Relaxed structures from a DFT study of cyclo[C(C(CH2)2)CH(O)CHC(C)CHCH] adsorbed on Ru(0001)

They can include metastable forms and reference structures, such as a clean host or a free molecule. Learned potentials proposed many of the starting structures, and made any amorphous part.

A slab (C10H8ORu100), relaxed in rev-vdW-DF2 with the first 50 atoms held:
119
Lattice="13.5531 0 0 -6.7765 11.7373 0 0 0 22.5" pbc="T T F"
Ru 0 1.565 6
Ru 2.711 1.565 6
Ru 5.421 1.565 6
Ru 8.132 1.565 6
Ru 10.842 1.565 6
Ru -1.355 3.912 6
Ru 1.355 3.912 6
Ru 4.066 3.912 6
Ru 6.777 3.912 6
Ru 9.487 3.912 6
Ru -2.711 6.26 6
Ru 0 6.26 6
Ru 2.711 6.26 6
Ru 5.421 6.26 6
Ru 8.132 6.26 6
Ru -4.066 8.607 6
Ru -1.355 8.607 6
Ru 1.355 8.607 6
Ru 4.066 8.607 6
Ru 6.776 8.607 6
Ru -5.421 10.955 6
Ru -2.711 10.955 6
Ru 0 10.955 6
Ru 2.711 10.955 6
Ru 5.421 10.955 6
Ru 1.355 0.782 8.138
Ru 4.066 0.782 8.138
Ru 6.777 0.782 8.138
Ru 9.487 0.782 8.138
Ru 12.198 0.782 8.138
Ru 0 3.13 8.138
Ru 2.711 3.13 8.138
Ru 5.421 3.13 8.138
Ru 8.132 3.13 8.138
Ru 10.843 3.13 8.138
Ru -1.355 5.477 8.138
Ru 1.355 5.477 8.138
Ru 4.066 5.477 8.138
Ru 6.777 5.477 8.138
Ru 9.487 5.477 8.138
Ru -2.711 7.825 8.138
Ru 0 7.825 8.138
Ru 2.711 7.825 8.138
Ru 5.421 7.825 8.138
Ru 8.132 7.825 8.138
Ru -4.066 10.172 8.138
Ru -1.355 10.172 8.138
Ru 1.355 10.172 8.138
Ru 4.066 10.172 8.138
Ru 6.777 10.172 8.138
Ru -4.085 8.621 10.239
Ru -0.004 1.568 10.277
Ru 2.714 1.564 10.278
Ru 5.426 1.571 10.268
Ru 8.125 1.568 10.28
Ru 10.837 1.567 10.28
Ru -1.355 3.902 10.258
Ru 1.36 3.916 10.277
Ru 4.071 3.912 10.274
Ru 6.779 3.915 10.277
Ru 9.477 3.904 10.27
Ru -2.712 6.242 10.265
Ru 0.003 6.253 10.264
Ru 2.713 6.264 10.261
Ru 5.426 6.262 10.276
Ru 8.138 6.277 10.3
Ru -1.36 8.614 10.291
Ru 1.366 8.611 10.253
Ru 4.066 8.608 10.277
Ru 6.784 8.604 10.293
Ru -5.434 10.951 10.265
Ru -2.698 10.951 10.288
Ru 0.002 10.959 10.265
Ru 2.711 10.958 10.277
Ru 5.411 10.963 10.28
Ru 1.354 0.787 12.34
Ru 4.066 0.806 12.342
Ru 6.766 0.795 12.34
Ru 9.478 0.784 12.34
Ru 12.199 0.786 12.341
Ru 0.001 3.093 12.328
Ru 2.728 3.102 12.331
Ru 5.426 3.144 12.347
Ru 8.118 3.118 12.342
Ru 10.828 3.101 12.329
Ru -1.345 5.423 12.34
Ru 9.471 5.419 12.329
Ru 4.103 5.468 12.326
Ru 5.452 7.824 12.341
Ru 1.362 10.218 12.321
Ru 4.074 10.189 12.334
Ru 6.726 10.206 12.337
Ru 1.41 5.465 12.367
Ru 6.791 5.496 12.351
Ru -2.705 7.764 12.388
Ru -0.016 7.8 12.352
Ru 2.714 7.865 12.377
Ru -1.357 10.151 12.433
Ru -4.09 10.321 12.374
Ru 8.073 7.822 12.458
C -4.104 8.797 13.613
O -1.23 5.318 14.319
C -2.908 8.528 14.402
C 1.535 5.642 14.543
C 1.245 7.067 14.502
C -0.148 7.554 14.485
C 2.392 7.968 14.517
C -0.455 8.98 14.535
C -1.796 9.512 14.521
C -2.629 7.153 14.573
H -3.462 6.47 14.775
H 0.334 9.675 14.842
H 0.758 4.976 14.921
H 2.541 5.407 14.911
C -1.277 6.595 14.925
H 2.218 8.993 14.861
H 3.287 7.538 14.982
H -1.99 10.457 15.037
H -1.191 6.435 16.024

A slab (C10H8ORu100), relaxed in rev-vdW-DF2 with the first 50 atoms held:
119
Lattice="13.5531 0 0 -6.7765 11.7373 0 0 0 22.5" pbc="T T F"
Ru 0 1.565 6
Ru 2.711 1.565 6
Ru 5.421 1.565 6
Ru 8.132 1.565 6
Ru 10.842 1.565 6
Ru -1.355 3.912 6
Ru 1.355 3.912 6
Ru 4.066 3.912 6
Ru 6.777 3.912 6
Ru 9.487 3.912 6
Ru -2.711 6.26 6
Ru 0 6.26 6
Ru 2.711 6.26 6
Ru 5.421 6.26 6
Ru 8.132 6.26 6
Ru -4.066 8.607 6
Ru -1.355 8.607 6
Ru 1.355 8.607 6
Ru 4.066 8.607 6
Ru 6.776 8.607 6
Ru -5.421 10.955 6
Ru -2.711 10.955 6
Ru 0 10.955 6
Ru 2.711 10.955 6
Ru 5.421 10.955 6
Ru 1.355 0.782 8.138
Ru 4.066 0.782 8.138
Ru 6.777 0.782 8.138
Ru 9.487 0.782 8.138
Ru 12.198 0.782 8.138
Ru 0 3.13 8.138
Ru 2.711 3.13 8.138
Ru 5.421 3.13 8.138
Ru 8.132 3.13 8.138
Ru 10.843 3.13 8.138
Ru -1.355 5.477 8.138
Ru 1.355 5.477 8.138
Ru 4.066 5.477 8.138
Ru 6.777 5.477 8.138
Ru 9.487 5.477 8.138
Ru -2.711 7.825 8.138
Ru 0 7.825 8.138
Ru 2.711 7.825 8.138
Ru 5.421 7.825 8.138
Ru 8.132 7.825 8.138
Ru -4.066 10.172 8.138
Ru -1.355 10.172 8.138
Ru 1.355 10.172 8.138
Ru 4.066 10.172 8.138
Ru 6.777 10.172 8.138
Ru 5.422 6.227 10.234
Ru -0.009 1.572 10.276
Ru 2.71 1.569 10.273
Ru 5.428 1.569 10.271
Ru 8.139 1.567 10.281
Ru 10.842 1.565 10.28
Ru -1.359 3.92 10.279
Ru 1.349 3.912 10.274
Ru 4.064 3.909 10.269
Ru 6.779 3.905 10.273
Ru 9.496 3.905 10.272
Ru 8.13 6.236 10.259
Ru -2.711 6.287 10.295
Ru -0.008 6.263 10.277
Ru 2.71 6.262 10.262
Ru -4.049 8.618 10.252
Ru -1.369 8.602 10.299
Ru 1.354 8.609 10.288
Ru 4.053 8.62 10.281
Ru 6.772 8.613 10.259
Ru -5.409 10.966 10.256
Ru -2.689 10.952 10.261
Ru 0.012 10.963 10.283
Ru 2.715 10.955 10.275
Ru 5.41 10.958 10.273
Ru 1.373 0.807 12.331
Ru 4.075 0.785 12.336
Ru 6.773 0.795 12.343
Ru 9.488 0.789 12.338
Ru 12.216 0.805 12.34
Ru -0.01 3.146 12.346
Ru 2.697 3.106 12.326
Ru 5.432 3.113 12.331
Ru 8.147 3.126 12.342
Ru 10.852 3.135 12.345
Ru 9.499 5.413 12.331
Ru 1.312 5.475 12.323
Ru -0.049 7.826 12.347
Ru 5.41 7.771 12.306
Ru 8.106 7.791 12.349
Ru -1.295 10.204 12.344
Ru 1.343 10.189 12.338
Ru 6.81 10.175 12.332
Ru 4.016 5.443 12.364
Ru 6.786 5.437 12.351
Ru -1.37 5.499 12.355
Ru 2.669 7.847 12.388
Ru 4.154 10.173 12.441
Ru -4.048 10.31 12.379
Ru -2.707 7.842 12.493
C -4.158 8.812 13.661
C 6.406 6.797 14.435
C 5.298 7.732 14.444
C 8.116 8.604 14.361
C 7.027 9.627 14.418
O 4.628 10.095 14.387
C 3.775 5.686 14.499
C 3.939 7.143 14.497
C 7.775 7.215 14.504
C 2.739 7.938 14.579
H 6.213 5.743 14.677
H 2.773 5.375 14.823
H 8.538 6.492 14.802
H 2.841 8.977 14.894
C 5.603 9.183 14.872
H 7.326 10.559 14.919
H 4.536 5.086 15.008
H 1.868 7.417 14.99
H 5.537 9.24 15.984

A slab (C10H8ORu100), relaxed in rev-vdW-DF2 with the first 50 atoms held:
119
Lattice="13.5531 0 0 -6.7765 11.7373 0 0 0 22.5" pbc="T T F"
Ru 0 1.565 6
Ru 2.711 1.565 6
Ru 5.421 1.565 6
Ru 8.132 1.565 6
Ru 10.842 1.565 6
Ru -1.355 3.912 6
Ru 1.355 3.912 6
Ru 4.066 3.912 6
Ru 6.777 3.912 6
Ru 9.487 3.912 6
Ru -2.711 6.26 6
Ru 0 6.26 6
Ru 2.711 6.26 6
Ru 5.421 6.26 6
Ru 8.132 6.26 6
Ru -4.066 8.607 6
Ru -1.355 8.607 6
Ru 1.355 8.607 6
Ru 4.066 8.607 6
Ru 6.776 8.607 6
Ru -5.421 10.955 6
Ru -2.711 10.955 6
Ru 0 10.955 6
Ru 2.711 10.955 6
Ru 5.421 10.955 6
Ru 1.355 0.782 8.138
Ru 4.066 0.782 8.138
Ru 6.777 0.782 8.138
Ru 9.487 0.782 8.138
Ru 12.198 0.782 8.138
Ru 0 3.13 8.138
Ru 2.711 3.13 8.138
Ru 5.421 3.13 8.138
Ru 8.132 3.13 8.138
Ru 10.843 3.13 8.138
Ru -1.355 5.477 8.138
Ru 1.355 5.477 8.138
Ru 4.066 5.477 8.138
Ru 6.777 5.477 8.138
Ru 9.487 5.477 8.138
Ru -2.711 7.825 8.138
Ru 0 7.825 8.138
Ru 2.711 7.825 8.138
Ru 5.421 7.825 8.138
Ru 8.132 7.825 8.138
Ru -4.066 10.172 8.138
Ru -1.355 10.172 8.138
Ru 1.355 10.172 8.138
Ru 4.066 10.172 8.138
Ru 6.777 10.172 8.138
Ru 0.031 6.264 10.22
Ru 0.001 1.574 10.263
Ru 2.712 1.569 10.273
Ru 5.415 1.559 10.275
Ru 8.126 1.567 10.263
Ru 10.832 1.558 10.272
Ru -1.347 3.926 10.256
Ru 1.338 3.913 10.283
Ru 4.061 3.909 10.276
Ru 6.768 3.917 10.286
Ru 9.48 3.93 10.289
Ru -2.711 6.26 10.283
Ru 2.719 6.254 10.278
Ru 5.426 6.25 10.282
Ru 8.13 6.257 10.261
Ru -4.075 8.604 10.267
Ru -1.352 8.606 10.27
Ru 1.349 8.611 10.272
Ru 4.062 8.598 10.269
Ru 6.779 8.605 10.267
Ru -5.424 10.95 10.275
Ru 2.711 10.944 10.266
Ru 5.423 10.945 10.265
Ru -2.708 10.951 10.278
Ru -0.005 10.953 10.275
Ru 9.441 0.733 12.336
Ru 1.407 0.79 12.322
Ru 4.058 0.778 12.339
Ru 6.74 0.791 12.327
Ru 2.702 3.134 12.34
Ru 5.399 3.122 12.338
Ru 8.058 3.13 12.339
Ru 1.362 5.488 12.328
Ru 4.075 5.474 12.34
Ru 6.798 5.467 12.343
Ru -0.005 7.807 12.335
Ru 2.689 7.788 12.33
Ru 5.42 7.779 12.325
Ru 8.156 7.795 12.336
Ru -2.72 7.872 12.34
Ru 1.327 10.136 12.324
Ru -4.049 10.173 12.333
Ru -1.36 10.165 12.343
Ru 12.171 0.762 12.357
Ru -0.008 3.103 12.438
Ru 10.734 3.073 12.426
Ru -1.339 5.585 12.375
Ru 4.077 10.104 12.37
Ru 6.808 10.168 12.376
Ru 9.53 5.496 12.479
C -2.514 4.795 13.711
O 9.406 0.549 14.313
C 11.379 3.587 14.428
C 11.875 0.715 14.49
C -0.586 1.674 14.526
C -0.771 3.105 14.525
C 4.277 10.043 14.546
C 6.722 10.461 14.524
C 5.367 11.001 14.506
C 10.306 2.674 14.593
H 0.411 1.321 14.812
H 9.316 3.072 14.843
C 10.485 1.22 14.933
H 4.571 9.052 14.911
H 3.311 10.39 14.919
H -6.034 11.119 14.883
H -0.041 3.728 15.05
H 6.796 9.464 14.973
H 10.384 1.056 16.03
